Relaxed structures: Pbam PbZrO3(001) on F-43m AlP(100)

2 cells of PbZrO3(001) on 10 of AlP(100), with [010] along [02-1]; the film is strained by +3.9% and +3.5% in the plane and −2.3% along its normal. The learned potential PET-MAD placed the film on the substrate, for up to three pairs of terminations. DFT then relaxed up to 6 Å on each side of the interface, with the rest of the substrate held and the rest of the film rigid, and the same atoms of each slab alone.

The strained slab of Pbam PbZrO3(001) alone (144 O, 48 Pb and 48 Zr atoms), relaxed in r2SCAN+rVV10:
240
Lattice="-3.8633 11.59 0 -11.59 -3.8633 0 0 0 35.84" pbc="T T F"
O -8.705 -2.267 6.703
O -13.592 2.449 6.827
O -5.148 5.672 6.871
O -5.856 -1.075 6.974
O -2.949 -0.027 7.009
O -8.054 4.715 6.959
O -11.689 -3.261 7.12
O -12.31 -0.426 7.149
O -3.829 2.762 7.068
Zr -3.407 4.811 7.147
O -9.065 7.438 7.091
O -3.216 9.235 7.112
Zr -10.598 -1.589 7.184
Zr -4.938 0.748 7.188
O -6.752 1.873 7.199
Zr -8.718 2.733 7.243
O -10.741 3.512 7.217
Zr -13.006 4.441 7.237
Zr -7.003 6.532 7.174
O -6.217 8.541 7.197
Zr -10.65 8.788 7.174
Zr -5.052 10.285 7.243
O -9.598 0.785 7.401
O -11.929 6.234 7.385
Pb -11.72 1.487 8.354
Pb -2.076 1.811 8.352
Pb -9.95 5.558 8.422
O -10.306 -1.472 9.123
O -4.842 0.81 9.099
O -3.127 4.86 9.055
O -7.032 6.505 9.088
Pb -13.207 7.318 9.075
O -11.062 8.616 9.085
Pb -8.23 -0.096 9.155
O -8.568 2.896 9.168
O -13.032 4.243 9.16
O -5.221 10.396 9.151
Pb -5.99 3.227 9.285
Pb -7.556 9.149 9.265
Pb -3.997 7.526 9.587
O -9.609 0.68 10.901
O -11.929 6.511 10.882
O -6.076 8.449 10.911
O -12.628 -0.21 10.968
O -6.777 1.817 10.969
O -3.994 2.688 10.999
O -8.875 7.512 10.997
O -3.217 9.213 11.019
Zr -10.885 -1.258 11.148
Zr -3.021 4.435 11.106
Zr -5.019 0.65 11.172
Zr -8.977 2.636 11.18
Zr -12.572 4.539 11.176
O -4.943 5.67 11.194
Zr -6.856 6.45 11.172
Zr -10.628 8.488 11.158
Zr -4.853 10.488 11.192
O -11.687 -3.157 11.335
O -5.924 -1.205 11.276
O -10.762 3.608 11.334
O -8.835 -2.185 11.509
O -3.04 -0.253 11.509
O -13.661 2.645 11.516
O -7.866 4.577 11.516
O -10.689 -0.811 13.153
Pb -8.251 -0.417 13.154
O -4.894 1.121 13.153
Pb -2.456 1.514 13.154
Pb -12.134 1.566 13.152
O -8.527 2.358 13.153
Pb -6.339 3.498 13.152
O -2.732 4.29 13.153
O -13 4.864 13.153
Pb -9.397 5.651 13.155
O -7.205 6.796 13.153
Pb -13.28 7.625 13.156
Pb -3.602 7.582 13.155
O -10.846 8.027 13.153
Pb -7.485 9.556 13.156
O -5.051 9.959 13.153
O -8.833 -2.182 14.797
O -3.038 -0.251 14.797
O -13.661 2.645 14.789
O -7.866 4.577 14.789
O -11.732 -3.152 14.986
O -5.937 -1.221 14.986
O -10.762 3.612 14.991
O -4.967 5.543 14.991
Zr -10.87 -1.287 15.152
Zr -5.075 0.645 15.152
Zr -8.954 2.635 15.153
Zr -12.574 4.581 15.152
Zr -3.159 4.567 15.153
Zr -6.779 6.513 15.152
Zr -10.661 8.502 15.152
Zr -4.866 10.434 15.152
O -12.556 -0.11 15.397
O -9.604 0.684 15.402
O -6.761 1.821 15.397
O -3.809 2.615 15.402
O -11.931 6.538 15.397
O -8.976 7.325 15.396
O -6.136 8.469 15.397
O -3.181 9.257 15.396
O -10.364 -1.42 17.154
Pb -8.246 -0.261 17.154
O -4.569 0.512 17.154
Pb -12.023 1.446 17.156
Pb -2.451 1.67 17.154
O -8.625 3.052 17.154
Pb -6.228 3.378 17.156
O -12.905 4.172 17.154
O -2.83 4.983 17.154
Pb -9.502 5.764 17.157
O -7.111 6.103 17.154
Pb -13.286 7.476 17.155
Pb -3.707 7.695 17.157
O -11.169 8.637 17.154
Pb -7.491 9.408 17.155
O -5.374 10.568 17.154
O -12.555 -0.11 18.912
O -9.605 0.685 18.904
O -6.76 1.822 18.912
O -3.81 2.617 18.904
O -11.928 6.536 18.908
O -8.974 7.329 18.913
O -6.133 8.468 18.908
O -3.179 9.261 18.913
Zr -10.869 -1.289 19.157
Zr -5.074 0.643 19.157
Zr -8.955 2.635 19.155
Zr -12.574 4.581 19.156
Zr -3.16 4.567 19.155
Zr -6.779 6.513 19.156
Zr -10.662 8.501 19.156
Zr -4.867 10.433 19.156
O -11.734 -3.153 19.318
O -5.939 -1.221 19.318
O -10.763 3.609 19.317
O -4.968 5.541 19.317
O -8.835 -2.185 19.511
O -3.04 -0.253 19.511
O -13.661 2.645 19.518
O -7.866 4.577 19.518
O -10.689 -0.811 21.155
Pb -8.251 -0.417 21.156
O -4.894 1.121 21.155
Pb -2.456 1.514 21.156
Pb -12.134 1.566 21.154
O -8.527 2.358 21.155
Pb -6.339 3.498 21.154
O -2.732 4.29 21.155
O -13 4.864 21.155
Pb -9.397 5.651 21.157
O -7.205 6.796 21.155
Pb -13.28 7.625 21.158
Pb -3.602 7.582 21.157
O -10.846 8.027 21.155
Pb -7.485 9.556 21.158
O -5.051 9.959 21.155
O -8.833 -2.182 22.799
O -3.038 -0.251 22.799
O -13.661 2.645 22.791
O -7.866 4.577 22.791
O -11.732 -3.152 22.989
O -5.937 -1.221 22.989
O -10.762 3.612 22.993
O -4.967 5.543 22.993
Zr -10.87 -1.287 23.154
Zr -5.075 0.645 23.154
Zr -8.954 2.635 23.155
Zr -12.574 4.581 23.155
Zr -3.159 4.567 23.155
Zr -6.779 6.513 23.155
Zr -10.661 8.502 23.155
Zr -4.866 10.434 23.155
O -12.556 -0.11 23.399
O -9.604 0.684 23.404
O -6.761 1.821 23.399
O -3.809 2.615 23.404
O -11.931 6.538 23.399
O -8.976 7.325 23.398
O -6.136 8.469 23.399
O -3.181 9.257 23.398
Pb -8.28 -0.205 25.143
Pb -12.03 1.39 25.146
Pb -2.485 1.727 25.143
Pb -6.235 3.322 25.146
Pb -13.251 7.421 25.147
Pb -7.456 9.353 25.147
O -10.402 -1.294 25.169
O -4.606 0.637 25.169
O -8.584 2.923 25.169
O -12.948 4.299 25.17
O -2.789 4.855 25.169
Pb -9.508 5.828 25.15
O -7.153 6.231 25.17
Pb -3.713 7.76 25.15
O -11.125 8.507 25.17
O -5.33 10.439 25.17
O -12.382 0.033 27.024
O -9.376 0.669 27.022
O -6.587 1.964 27.024
O -3.581 2.601 27.022
O -12.154 6.546 27.023
O -9.148 7.182 27.029
O -6.359 8.477 27.023
O -3.353 9.114 27.029
Zr -10.784 -1.369 27.225
Zr -4.989 0.563 27.225
Zr -8.938 2.752 27.224
Zr -12.597 4.465 27.226
Zr -3.143 4.683 27.224
Zr -6.802 6.396 27.226
Zr -10.75 8.586 27.226
Zr -4.955 10.518 27.226
O -11.734 -3.151 27.358
O -8.832 -2.184 27.436
O -5.939 -1.22 27.358
O -3.038 -0.252 27.436
O -13.662 2.641 27.439
O -10.769 3.604 27.356
O -7.867 4.573 27.439
O -4.974 5.535 27.356
O -10.646 -0.655 29.134
Pb -8.436 -0.078 29.07
Pb -12.082 1.194 29.073
O -4.851 1.276 29.134
Pb -2.641 1.853 29.07
O -8.402 2.264 29.134
Pb -6.287 3.125 29.073
O -2.607 4.196 29.134
O -13.129 4.957 29.137
Pb -9.45 6.023 29.072
O -7.334 6.889 29.137
Pb -13.097 7.294 29.07
O -10.888 7.873 29.135
Pb -3.655 7.955 29.072
Pb -7.302 9.226 29.07
O -5.093 9.804 29.135

The interface (70 Al, 144 O, 70 P, 48 Pb and 48 Zr atoms), relaxed in r2SCAN+rVV10:
380
Lattice="-3.8633 11.59 0 -11.59 -3.8633 0 0 0 56" pbc="T T F"
Al -9.655 -1.929 7.549
P -5.792 -0.247 7.521
P -9.658 0.253 7.522
P -1.931 0.253 7.522
Al -13.518 1.935 7.549
Al -5.791 1.935 7.549
P -9.656 3.616 7.521
P -1.929 3.616 7.521
P -13.521 4.116 7.522
P -5.794 4.116 7.522
Al -9.655 5.798 7.549
P -13.519 7.479 7.521
P -5.792 7.479 7.521
P -9.658 7.98 7.522
Al -5.791 9.661 7.549
Al -11.589 -3.863 8.929
Al -11.59 -0.003 8.932
Al -7.725 0 8.929
Al -3.864 -0.003 8.932
Al -11.589 3.863 8.929
Al -7.727 3.86 8.932
Al -3.862 3.863 8.929
Al -11.59 7.724 8.932
Al -7.725 7.727 8.929
Al -3.864 7.724 8.932
P -11.573 -1.934 10.322
P -7.743 -1.933 10.319
P -11.607 1.93 10.319
P -7.709 1.929 10.322
P -3.88 1.931 10.319
P -11.573 5.792 10.322
P -7.743 5.794 10.319
P -3.846 5.792 10.322
P -7.709 9.656 10.322
P -3.88 9.657 10.319
Al -9.655 -1.931 11.696
Al -5.795 -1.933 11.672
Al -13.519 1.932 11.696
Al -9.658 1.931 11.672
Al -5.792 1.932 11.696
Al -1.932 1.931 11.672
Al -13.522 5.794 11.672
Al -9.656 5.796 11.696
Al -5.795 5.794 11.672
Al -5.792 9.659 11.696
P -9.658 0 13.049
P -5.795 0 13.049
P -1.932 0 13.049
P -13.522 3.863 13.049
P -9.658 3.863 13.049
P -5.795 3.863 13.049
P -1.932 3.863 13.049
P -13.522 7.727 13.049
P -9.658 7.727 13.049
P -5.795 7.727 13.049
Al -11.59 0 14.415
Al -7.727 0 14.415
Al -3.863 0 14.415
Al 0 0 14.415
Al -11.59 3.863 14.415
Al -7.727 3.863 14.415
Al -3.863 3.863 14.415
Al -11.59 7.727 14.415
Al -7.727 7.727 14.415
Al -3.863 7.727 14.415
P -11.59 -1.932 15.78
P -7.727 -1.932 15.78
P -11.59 1.932 15.78
P -7.727 1.932 15.78
P -3.863 1.932 15.78
P -11.59 5.795 15.78
P -7.727 5.795 15.78
P -3.863 5.795 15.78
P -7.727 9.658 15.78
P -3.863 9.658 15.78
Al -9.658 -1.932 17.146
Al -5.795 -1.932 17.146
Al -9.658 1.932 17.146
Al -5.795 1.932 17.146
Al -1.932 1.932 17.146
Al -13.522 5.795 17.146
Al -9.658 5.795 17.146
Al -5.795 5.795 17.146
Al -1.932 5.795 17.146
Al -5.795 9.658 17.146
P -9.658 0 18.512
P -5.795 0 18.512
P -1.932 0 18.512
P -13.522 3.863 18.512
P -9.658 3.863 18.512
P -5.795 3.863 18.512
P -1.932 3.863 18.512
P -13.522 7.727 18.512
P -9.658 7.727 18.512
P -5.795 7.727 18.512
Al -3.867 -0.004 19.803
Al -11.574 -3.841 19.893
Al -11.569 0.027 19.894
Al -7.744 -0.029 19.919
Al -7.73 3.8 19.898
Al -11.587 3.891 19.896
Al -3.879 3.871 19.872
Al -7.718 7.71 19.863
Al -3.863 7.749 19.858
Al -11.601 7.753 19.933
P -3.895 1.887 21.145
P -7.711 9.687 21.14
P -7.712 5.758 21.22
P -3.913 5.834 21.222
P -3.796 9.652 21.24
P -11.484 -1.899 21.252
P -7.797 1.879 21.336
P -11.632 1.971 21.273
P -11.549 5.804 21.302
P -7.76 -1.916 21.374
Al -1.927 1.989 22.436
Al -5.793 9.74 22.494
Al -5.771 1.807 22.578
Al -2.012 5.748 22.606
Al -5.822 5.823 22.617
Al -9.568 9.663 22.58
Al -9.773 1.938 22.732
Al -13.48 5.786 22.683
Al -9.574 5.877 22.652
Al -9.681 -1.958 22.861
P -1.58 0.1 23.757
P -2.438 3.787 23.802
P -5.542 3.751 23.886
P -6.201 7.864 23.891
P -9.276 7.829 23.982
P -5.656 -0.079 24.057
P -13.544 3.787 24.089
P -9.74 3.969 24.072
P -9.954 0.073 24.204
P -13.449 7.599 24.168
Al -4.135 7.98 24.694
Al -7.58 3.718 24.767
Al -3.497 0.056 25.013
Al -11.274 7.827 25.045
Al -12.219 -0.241 25.09
O -7.767 -2.395 26.09
O -3.262 1.462 26.145
O -11.062 6.346 26.151
O -6.535 10.531 26.239
O -11.997 -1.532 26.318
O -12.423 1.219 26.254
Zr -4.675 2.814 26.311
Zr -7.513 8.551 26.32
Zr -0.995 0.394 26.437
O -4.236 7.603 26.389
Zr -6.885 -0.672 26.465
O -7.455 4.063 26.489
Zr -10.337 1.27 26.633
O -3.943 4.737 26.581
Zr -9.333 5.159 26.636
Zr -13.089 6.129 26.648
Zr -2.592 6.281 26.58
O -6.083 1.331 26.74
O -8.089 6.748 26.841
O -15.038 6.794 26.87
O -9.021 9.752 26.863
O -9.98 3.087 27.014
O -8.649 0.237 27.146
O -13.199 4.256 27.175
Pb -7.538 2.315 28.292
Pb -5.541 5.436 28.277
O -1.483 0.738 28.417
O -5.032 3.14 28.404
Pb -1.544 3.274 28.438
O -6.779 8.812 28.38
Pb -9.492 -1.583 28.477
Pb -3.803 -0.463 28.511
O -10.928 0.559 28.47
O -3.189 6.399 28.528
O -12.551 6.728 28.456
Pb -4.166 8.873 28.468
O -7.155 -1.313 28.574
O -9.509 5.053 28.59
Pb -10.158 8.031 28.689
Pb -11.643 3.835 29.026
O -11.86 -1.199 30.249
O -6.971 3.988 30.198
O -8.906 9.638 30.22
O -6.076 0.992 30.347
O -13.698 4.621 30.256
Zr -6.84 -0.848 30.536
Zr -1.05 0.709 30.504
Zr -10.827 0.868 30.533
O -12.73 1.72 30.493
Zr -4.97 2.794 30.49
Zr -8.773 4.915 30.517
Zr -12.879 6.648 30.507
O -8.077 6.789 30.476
O -14.735 7.503 30.47
Zr -6.99 8.499 30.484
O -8.972 -0.385 30.619
Zr -2.939 6.489 30.56
O -3.13 2.001 30.704
O -9.769 2.587 30.702
O -5.066 7.755 30.685
O -11.638 8.35 30.689
O -6.186 10.623 30.713
O -4.2 4.821 30.772
O -10.926 5.426 30.828
Pb -9.892 -1.696 32.524
O -6.588 -1.315 32.523
Pb -3.863 -0.432 32.525
O -11.053 0.422 32.523
O -0.996 1.227 32.523
Pb -8.18 2.089 32.526
O -5.468 2.966 32.523
Pb -2.155 3.345 32.524
Pb -11.824 4.099 32.524
O -8.52 4.48 32.523
Pb -5.794 5.363 32.525
O -12.985 6.217 32.523
O -2.928 7.022 32.523
Pb -10.112 7.884 32.526
O -7.399 8.761 32.523
Pb -4.087 9.14 32.524
O -8.953 -0.337 34.277
O -3.101 1.986 34.273
O -9.745 2.617 34.282
O -4.238 4.831 34.281
O -10.884 5.458 34.277
O -5.033 7.781 34.273
O -11.677 8.412 34.282
O -6.17 10.626 34.281
Zr -6.997 -0.983 34.525
Zr -1.127 0.721 34.527
Zr -10.917 0.929 34.526
Zr -5.051 2.636 34.525
Zr -8.929 4.812 34.525
Zr -3.059 6.516 34.527
Zr -12.849 6.724 34.526
Zr -6.983 8.431 34.525
O -6.025 0.827 34.687
O -12.785 1.788 34.688
O -7.957 6.622 34.687
O -14.717 7.583 34.688
O -11.822 -1.108 34.881
O -6.993 3.725 34.887
O -13.753 4.687 34.881
O -8.925 9.52 34.887
Pb -10.041 -1.689 36.527
O -7.28 -1.409 36.525
Pb -3.982 -0.543 36.524
O -10.444 0.745 36.524
O -1.605 0.902 36.524
Pb -8.067 2.194 36.526
O -4.774 3.063 36.525
Pb -1.999 3.339 36.526
Pb -11.973 4.106 36.527
O -9.212 4.386 36.525
Pb -5.914 5.252 36.524
O -12.375 6.54 36.524
O -3.537 6.697 36.524
Pb -9.999 7.989 36.526
O -6.706 8.858 36.525
Pb -3.931 9.134 36.526
O -11.824 -1.106 38.168
O -6.993 3.725 38.161
O -13.756 4.689 38.168
O -8.925 9.52 38.161
O -6.028 0.828 38.363
O -12.785 1.79 38.358
O -7.96 6.624 38.363
O -14.717 7.585 38.358
Zr -6.997 -0.984 38.524
Zr -1.129 0.721 38.523
Zr -10.918 0.93 38.524
Zr -5.051 2.636 38.525
Zr -8.929 4.811 38.524
Zr -3.061 6.516 38.523
Zr -12.85 6.725 38.524
Zr -6.983 8.431 38.525
O -8.954 -0.34 38.769
O -3.1 1.987 38.773
O -9.742 2.615 38.767
O -4.238 4.83 38.769
O -10.886 5.455 38.769
O -5.032 7.782 38.773
O -11.673 8.41 38.767
O -6.169 10.625 38.769
Pb -9.892 -1.696 40.526
O -6.588 -1.315 40.526
Pb -3.863 -0.432 40.527
O -11.053 0.422 40.525
O -0.996 1.227 40.525
Pb -8.18 2.089 40.528
O -5.468 2.966 40.526
Pb -2.155 3.345 40.526
Pb -11.824 4.099 40.526
O -8.52 4.48 40.526
Pb -5.794 5.363 40.527
O -12.985 6.217 40.525
O -2.928 7.022 40.525
Pb -10.112 7.884 40.528
O -7.399 8.761 40.526
Pb -4.087 9.14 40.526
O -8.953 -0.337 42.279
O -3.101 1.986 42.275
O -9.745 2.617 42.284
O -4.238 4.831 42.283
O -10.884 5.458 42.279
O -5.033 7.781 42.275
O -11.677 8.412 42.284
O -6.17 10.626 42.283
Zr -6.997 -0.983 42.528
Zr -1.127 0.721 42.529
Zr -10.917 0.929 42.528
Zr -5.051 2.636 42.527
Zr -8.929 4.812 42.528
Zr -3.059 6.516 42.529
Zr -12.849 6.724 42.528
Zr -6.983 8.431 42.527
O -6.025 0.827 42.689
O -12.785 1.788 42.69
O -7.957 6.622 42.689
O -14.717 7.583 42.69
O -11.822 -1.108 42.883
O -6.993 3.725 42.889
O -13.753 4.687 42.883
O -8.925 9.52 42.889
Pb -10.073 -1.662 44.52
O -7.248 -1.384 44.537
Pb -4 -0.586 44.519
O -10.479 0.754 44.536
O -1.569 0.897 44.536
Pb -8.062 2.231 44.52
O -4.802 3.039 44.536
Pb -1.973 3.307 44.52
Pb -12.005 4.133 44.52
O -9.18 4.411 44.537
Pb -5.932 5.209 44.519
O -12.41 6.55 44.536
O -3.5 6.692 44.536
Pb -9.994 8.026 44.52
O -6.734 8.834 44.536
Pb -3.905 9.102 44.52
O -11.819 -1.105 46.091
O -6.99 3.72 46.093
O -13.751 4.69 46.091
O -8.922 9.515 46.093
O -6.021 0.822 46.509
O -12.785 1.794 46.504
O -7.953 6.617 46.509
O -14.717 7.589 46.504
Zr -7.048 -1.003 46.57
Zr -1.18 0.706 46.569
Zr -10.875 0.943 46.568
Zr -5.002 2.649 46.568
Zr -8.98 4.792 46.57
Zr -3.112 6.501 46.569
Zr -12.807 6.738 46.568
Zr -6.933 8.444 46.568
O -9.008 -0.408 46.795
O -3.039 2.06 46.793
O -9.658 2.594 46.79
O -4.32 4.849 46.797
O -10.939 5.387 46.795
O -4.971 7.855 46.793
O -11.59 8.389 46.79
O -6.252 10.645 46.797
Pb -10.185 -1.744 48.473
O -6.353 -1.37 48.47
Pb -4.134 -0.583 48.474
O -11.212 0.232 48.468
O -0.843 1.413 48.47
Pb -7.917 2.227 48.468
O -5.695 3.015 48.469
Pb -1.871 3.39 48.479
Pb -12.116 4.051 48.473
O -8.285 4.425 48.47
Pb -6.065 5.212 48.474
O -13.144 6.027 48.468
O -2.775 7.208 48.47
Pb -9.848 8.022 48.468
O -7.627 8.81 48.469
Pb -3.802 9.185 48.479

The strained slab of Pbam PbZrO3(001) alone (144 O, 48 Pb and 48 Zr atoms), relaxed in r2SCAN+rVV10:
240
Lattice="-3.8633 11.59 0 -11.59 -3.8633 0 0 0 35.84" pbc="T T F"
O -3.064 1.781 6.75
O -10.865 5.686 6.777
O -12.732 1.762 6.899
O -9.698 2.752 6.958
O -4.166 4.736 6.963
O -11.932 8.603 7.01
O -8.937 9.528 7.013
O -5.933 10.405 6.996
O -8.976 -0.164 7.083
O -6.13 0.885 7.102
Zr -10.777 1.029 7.149
Zr -4.818 2.687 7.137
O -13.84 4.733 7.093
Zr -9.061 4.839 7.148
Zr -2.94 6.522 7.147
O -7.841 6.579 7.072
O -5.071 7.603 7.134
Zr -6.894 -1.125 7.185
Zr -1.319 0.735 7.16
O -6.945 3.748 7.215
Zr -12.635 6.627 7.157
O -14.738 7.608 7.202
Zr -7.085 8.579 7.186
O -11.81 -1.149 7.294
Pb -9.903 -2.005 8.399
Pb -7.801 1.978 8.431
Pb -5.938 5.599 8.36
Pb -4.047 9.371 8.395
O -4.75 2.731 9.044
Pb -1.699 3.533 9.013
O -9.187 4.716 9.048
O -7.025 -1.255 9.1
O -1.573 0.886 9.078
O -10.874 0.955 9.063
O -12.483 6.536 9.082
O -3.097 6.538 9.053
O -6.991 8.726 9.104
Pb -4.021 -0.361 9.506
Pb -11.86 4.001 9.528
Pb -9.968 7.836 9.536
O -11.937 -1.05 10.818
O -6.959 3.741 10.859
O -13.672 4.69 10.876
O -8.943 9.529 10.859
O -5.903 0.803 11.016
O -8.08 6.692 11.038
Zr -10.851 0.927 11.143
Zr -1.109 0.855 11.124
O -12.715 1.9 11.075
Zr -5.042 2.783 11.107
Zr -8.75 4.699 11.091
Zr -3.055 6.545 11.13
Zr -12.977 6.684 11.13
O -14.748 7.623 11.055
Zr -6.993 -0.887 11.162
Zr -6.944 8.398 11.165
O -10.893 5.351 11.258
O -11.589 8.333 11.265
O -6.269 10.675 11.254
O -8.929 -0.257 11.403
O -3.127 1.95 11.41
O -9.775 2.657 11.362
O -4.131 4.799 11.409
O -5.042 7.722 11.392
Pb -9.881 -1.678 13.135
O -6.577 -1.298 13.134
Pb -3.852 -0.415 13.136
O -11.042 0.439 13.134
O -0.985 1.244 13.134
Pb -8.169 2.106 13.137
O -5.457 2.983 13.134
Pb -2.144 3.362 13.134
Pb -11.813 4.117 13.135
O -8.509 4.497 13.134
Pb -5.783 5.38 13.136
O -12.974 6.234 13.134
O -2.917 7.039 13.134
Pb -10.101 7.901 13.137
O -7.389 8.778 13.134
Pb -4.076 9.157 13.134
O -8.942 -0.32 14.888
O -3.091 2.003 14.884
O -9.734 2.634 14.893
O -4.227 4.848 14.892
O -10.873 5.475 14.888
O -5.022 7.798 14.884
O -11.666 8.429 14.893
O -6.159 10.643 14.892
Zr -6.987 -0.966 15.136
Zr -1.116 0.739 15.137
Zr -10.906 0.946 15.136
Zr -5.04 2.653 15.136
Zr -8.918 4.829 15.136
Zr -3.048 6.534 15.137
Zr -12.838 6.741 15.136
Zr -6.972 8.448 15.136
O -6.014 0.845 15.298
O -12.774 1.806 15.298
O -7.946 6.64 15.298
O -14.706 7.601 15.298
O -11.811 -1.091 15.492
O -6.982 3.742 15.498
O -13.742 4.704 15.492
O -8.914 9.537 15.498
Pb -10.03 -1.672 17.138
O -7.269 -1.392 17.135
Pb -3.971 -0.526 17.134
O -10.433 0.762 17.135
O -1.595 0.919 17.135
Pb -8.056 2.211 17.137
O -4.763 3.081 17.135
Pb -1.988 3.357 17.136
Pb -11.962 4.123 17.138
O -9.201 4.403 17.135
Pb -5.903 5.269 17.134
O -12.364 6.557 17.135
O -3.526 6.714 17.135
Pb -9.988 8.006 17.137
O -6.695 8.876 17.135
Pb -3.92 9.152 17.136
O -11.813 -1.089 18.779
O -6.982 3.742 18.771
O -13.745 4.706 18.779
O -8.914 9.537 18.771
O -6.017 0.846 18.973
O -12.775 1.807 18.969
O -7.949 6.641 18.973
O -14.706 7.602 18.969
Zr -6.986 -0.966 19.135
Zr -1.118 0.738 19.134
Zr -10.907 0.947 19.134
Zr -5.04 2.654 19.135
Zr -8.918 4.829 19.135
Zr -3.05 6.533 19.134
Zr -12.839 6.742 19.134
Zr -6.972 8.448 19.135
O -8.943 -0.323 19.38
O -3.089 2.004 19.384
O -9.731 2.632 19.378
O -4.227 4.847 19.38
O -10.875 5.472 19.38
O -5.021 7.799 19.384
O -11.662 8.427 19.378
O -6.159 10.642 19.38
Pb -9.881 -1.678 21.137
O -6.577 -1.298 21.136
Pb -3.852 -0.415 21.138
O -11.042 0.439 21.136
O -0.985 1.244 21.136
Pb -8.169 2.106 21.139
O -5.457 2.983 21.136
Pb -2.144 3.362 21.136
Pb -11.813 4.117 21.137
O -8.509 4.497 21.136
Pb -5.783 5.38 21.138
O -12.974 6.234 21.136
O -2.917 7.039 21.136
Pb -10.101 7.901 21.139
O -7.389 8.778 21.136
Pb -4.076 9.157 21.136
O -8.942 -0.32 22.89
O -3.091 2.003 22.886
O -9.734 2.634 22.895
O -4.227 4.848 22.894
O -10.873 5.475 22.89
O -5.022 7.798 22.886
O -11.666 8.429 22.895
O -6.159 10.643 22.894
Zr -6.987 -0.966 23.138
Zr -1.116 0.739 23.139
Zr -10.906 0.946 23.138
Zr -5.04 2.653 23.138
Zr -8.918 4.829 23.138
Zr -3.048 6.534 23.139
Zr -12.838 6.741 23.138
Zr -6.972 8.448 23.138
O -6.014 0.845 23.3
O -12.774 1.806 23.3
O -7.946 6.64 23.3
O -14.706 7.601 23.3
O -11.811 -1.091 23.494
O -6.982 3.742 23.5
O -13.742 4.704 23.494
O -8.914 9.537 23.5
Pb -10.062 -1.645 25.131
O -7.237 -1.367 25.148
Pb -3.989 -0.569 25.13
O -10.468 0.772 25.147
O -1.558 0.915 25.147
Pb -8.051 2.248 25.131
O -4.791 3.057 25.147
Pb -1.962 3.324 25.131
Pb -11.994 4.15 25.131
O -9.169 4.428 25.148
Pb -5.921 5.226 25.13
O -12.399 6.567 25.147
O -3.489 6.71 25.147
Pb -9.983 8.043 25.131
O -6.723 8.851 25.147
Pb -3.894 9.119 25.131
O -11.808 -1.088 26.702
O -6.979 3.737 26.704
O -13.74 4.707 26.702
O -8.911 9.533 26.704
O -6.01 0.839 27.12
O -12.774 1.812 27.115
O -7.942 6.634 27.12
O -14.706 7.607 27.115
Zr -7.038 -0.986 27.181
Zr -1.169 0.723 27.18
Zr -10.864 0.96 27.179
Zr -4.991 2.666 27.178
Zr -8.969 4.809 27.181
Zr -3.101 6.518 27.18
Zr -12.796 6.755 27.179
Zr -6.922 8.461 27.178
O -8.997 -0.391 27.406
O -3.028 2.077 27.404
O -9.648 2.611 27.4
O -4.309 4.867 27.407
O -10.929 5.404 27.406
O -4.96 7.872 27.404
O -11.579 8.406 27.4
O -6.241 10.662 27.407
Pb -10.174 -1.727 29.084
O -6.342 -1.353 29.081
Pb -4.123 -0.566 29.084
O -11.201 0.25 29.079
O -0.832 1.431 29.081
Pb -7.906 2.244 29.079
O -5.684 3.033 29.079
Pb -1.86 3.408 29.09
Pb -12.105 4.068 29.084
O -8.274 4.442 29.081
Pb -6.054 5.229 29.084
O -13.133 6.045 29.079
O -2.764 7.226 29.081
Pb -9.837 8.039 29.079
O -7.616 8.828 29.079
Pb -3.791 9.203 29.09
